Relaxed structures: CaB2S4

In CaB2S4, every S atom was replaced by O, Se or Te. Each began in the structure of CaB2S4, and the atoms and the lattice relaxed within its symmetry.

CaB2S4 (Cccm), relaxed in N12 (VASP):
{"group": "Cccm", "cell": {"a": 5.109, "b": 9.737, "c": 9.766}, "sites": [["B", "8l", 0.0005, 0.255, 0.5], ["Ca", "4a", 0, 0, 0.25], ["S", "8k", 0.25, 0.25, 0.3545], ["S", "8l", 0.2423, 0.1044, 0]]}

CaB2S4 (Cccm), relaxed in r2SCAN+rVV10 (our DFT code):
{"group": "Cccm", "cell": {"a": 5.166, "b": 9.78, "c": 9.807}, "sites": [["B", "8l", 0.0004, 0.2548, 0.5], ["Ca", "4a", 0, 0, 0.25], ["S", "8k", 0.25, 0.25, 0.3534], ["S", "8l", 0.2434, 0.1033, 0]]}

CaB2S4 (Cccm), relaxed in HSE06 (our DFT code):
{"group": "Cccm", "cell": {"a": 5.169, "b": 9.872, "c": 9.903}, "sites": [["B", "8l", 0.0005, 0.2552, 0.5], ["Ca", "4a", 0, 0, 0.25], ["S", "8k", 0.25, 0.25, 0.3557], ["S", "8l", 0.2416, 0.1057, 0]]}

CaB2S4 (Cccm), relaxed in HISS+SOC (our DFT code):
{"group": "Cccm", "cell": {"a": 5.153, "b": 9.839, "c": 9.87}, "sites": [["B", "8l", 0.0005, 0.2552, 0.5], ["Ca", "4a", 0, 0, 0.25], ["S", "8k", 0.25, 0.25, 0.3561], ["S", "8l", 0.242, 0.106, 0]]}

CaB2S4 (Cccm), relaxed in LDA (CP2K):
{"group": "Cccm", "cell": {"a": 5.104, "b": 9.611, "c": 9.642}, "sites": [["B", "8l", 0.0005, 0.2553, 0.5], ["Ca", "4a", 0, 0, 0.25], ["S", "8k", 0.25, 0.25, 0.3514], ["S", "8l", 0.2427, 0.1014, 0]]}

CaB2O4 (Cccm), relaxed in N12 (VASP):
{"group": "Cccm", "cell": {"a": 4.013, "b": 8.092, "c": 8.125}, "sites": [["B", "8l", 0.0002, 0.2565, 0.5], ["Ca", "4a", 0, 0, 0.25], ["O", "8k", 0.25, 0.25, 0.3681], ["O", "8l", 0.2421, 0.1178, 0]]}

CaB2O4 (Cccm), relaxed in r2SCAN+rVV10 (our DFT code):
{"group": "Cccm", "cell": {"a": 4.036, "b": 8.094, "c": 8.129}, "sites": [["B", "8l", 0.0002, 0.2568, 0.5], ["Ca", "4a", 0, 0, 0.25], ["O", "8k", 0.25, 0.25, 0.3666], ["O", "8l", 0.243, 0.1161, 0]]}

CaB2O4 (Cccm), relaxed in HSE06 (our DFT code):
{"group": "Cccm", "cell": {"a": 4.031, "b": 8.176, "c": 8.211}, "sites": [["B", "8l", 0.0002, 0.2562, 0.5], ["Ca", "4a", 0, 0, 0.25], ["O", "8k", 0.25, 0.25, 0.3685], ["O", "8l", 0.2424, 0.1181, 0]]}

CaB2O4 (Cccm), relaxed in HISS+SOC (our DFT code):
{"group": "Cccm", "cell": {"a": 4.018, "b": 8.135, "c": 8.171}, "sites": [["B", "8l", 0.0002, 0.2563, 0.5], ["Ca", "4a", 0, 0, 0.25], ["O", "8k", 0.25, 0.25, 0.3686], ["O", "8l", 0.2423, 0.1181, 0]]}

CaB2Se4 (Cccm), relaxed in N12 (VASP):
{"group": "Cccm", "cell": {"a": 5.458, "b": 10.247, "c": 10.278}, "sites": [["B", "8l", 0.0006, 0.2554, 0.5], ["Ca", "4a", 0, 0, 0.25], ["Se", "8k", 0.25, 0.25, 0.3501], ["Se", "8l", 0.2408, 0.1002, 0]]}

CaB2Se4 (Cccm), relaxed in r2SCAN+rVV10 (our DFT code):
{"group": "Cccm", "cell": {"a": 5.498, "b": 10.246, "c": 10.276}, "sites": [["B", "8l", 0.0005, 0.255, 0.5], ["Ca", "4a", 0, 0, 0.25], ["Se", "8k", 0.25, 0.25, 0.3492], ["Se", "8l", 0.2427, 0.0991, 0]]}

CaB2Se4 (Cccm), relaxed in HSE06 (our DFT code):
{"group": "Cccm", "cell": {"a": 5.503, "b": 10.351, "c": 10.386}, "sites": [["B", "8l", 0.0006, 0.2556, 0.5], ["Ca", "4a", 0, 0, 0.25], ["Se", "8k", 0.25, 0.25, 0.3518], ["Se", "8l", 0.2406, 0.1018, 0]]}

CaB2Se4 (Cccm), relaxed in HISS+SOC (our DFT code):
{"group": "Cccm", "cell": {"a": 5.486, "b": 10.323, "c": 10.359}, "sites": [["B", "8l", 0.0005, 0.2556, 0.5], ["Ca", "4a", 0, 0, 0.25], ["Se", "8k", 0.25, 0.25, 0.3524], ["Se", "8l", 0.241, 0.1023, 0]]}

CaB2Te4 (Cccm), relaxed in PBEsol (our DFT code):
{"group": "Cccm", "cell": {"a": 5.997, "b": 10.912, "c": 10.965}, "sites": [["B", "8l", 0.0008, 0.2561, 0.5], ["Ca", "4a", 0, 0, 0.25], ["Te", "8k", 0.25, 0.25, 0.3436], ["Te", "8l", 0.2403, 0.0936, 0]]}

CaB2Te4 (Cccm), relaxed in N12 (VASP):
{"group": "Cccm", "cell": {"a": 6.01, "b": 10.992, "c": 11.048}, "sites": [["B", "8l", 0.001, 0.2568, 0.5], ["Ca", "4a", 0, 0, 0.25], ["Te", "8k", 0.25, 0.25, 0.3462], ["Te", "8l", 0.2382, 0.0963, 0]]}

CaB2Te4 (Cccm), relaxed in r2SCAN+rVV10 (our DFT code):
{"group": "Cccm", "cell": {"a": 6.046, "b": 11.021, "c": 11.069}, "sites": [["B", "8l", 0.0007, 0.2558, 0.5], ["Ca", "4a", 0, 0, 0.25], ["Te", "8k", 0.25, 0.25, 0.3451], ["Te", "8l", 0.2411, 0.0951, 0]]}

CaB2Te4 (Cccm), relaxed in HSE06 (our DFT code):
{"group": "Cccm", "cell": {"a": 6.051, "b": 11.114, "c": 11.164}, "sites": [["B", "8l", 0.0008, 0.2567, 0.5], ["Ca", "4a", 0, 0, 0.25], ["Te", "8k", 0.25, 0.25, 0.3478], ["Te", "8l", 0.2384, 0.098, 0]]}

CaB2Te4 (Cccm), relaxed in HISS+SOC (our DFT code):
{"group": "Cccm", "cell": {"a": 6.044, "b": 11.116, "c": 11.164}, "sites": [["B", "8l", 0.0008, 0.2567, 0.5], ["Ca", "4a", 0, 0, 0.25], ["Te", "8k", 0.25, 0.25, 0.3488], ["Te", "8l", 0.2388, 0.099, 0]]}

CaB2Te4 (Cccm), relaxed in LDA (CP2K):
{"group": "Cccm", "cell": {"a": 5.972, "b": 10.858, "c": 10.904}, "sites": [["B", "8l", 0.0009, 0.2564, 0.5], ["Ca", "4a", 0, 0, 0.25], ["Te", "8k", 0.25, 0.25, 0.3428], ["Te", "8l", 0.24, 0.0929, 0]]}

CaB2Se4 (Cccm), held on the lattice of CaB2S4, relaxed in N12 (VASP):
{"group": "Cccm", "cell": {"a": 5.109, "b": 9.737, "c": 9.766}, "sites": [["B", "8l", 0.0003, 0.2531, 0.5], ["Ca", "4a", 0, 0, 0.25], ["Se", "8k", 0.25, 0.25, 0.3401], ["Se", "8l", 0.2488, 0.0897, 0]]}

CaB2Se4 (Cccm), held on the lattice of CaB2S4, relaxed in r2SCAN+rVV10 (our DFT code):
{"group": "Cccm", "cell": {"a": 5.166, "b": 9.78, "c": 9.807}, "sites": [["B", "8l", 0.0003, 0.2529, 0.5], ["Ca", "4a", 0, 0, 0.25], ["Se", "8k", 0.25, 0.25, 0.3404], ["Se", "8l", 0.2499, 0.09, 0]]}

CaB2Se4 (Cccm), held on the lattice of CaB2S4, relaxed in HSE06 (our DFT code):
{"group": "Cccm", "cell": {"a": 5.169, "b": 9.872, "c": 9.903}, "sites": [["B", "8l", 0.0004, 0.2535, 0.5], ["Ca", "4a", 0, 0, 0.25], ["Se", "8k", 0.25, 0.25, 0.3425], ["Se", "8l", 0.2478, 0.0921, 0]]}

CaB2Se4 (Cccm), held on the lattice of CaB2S4, relaxed in HISS+SOC (our DFT code):
{"group": "Cccm", "cell": {"a": 5.153, "b": 9.839, "c": 9.87}, "sites": [["B", "8l", 0.0004, 0.2536, 0.5], ["Ca", "4a", 0, 0, 0.25], ["Se", "8k", 0.25, 0.25, 0.3431], ["Se", "8l", 0.2479, 0.0927, 0]]}
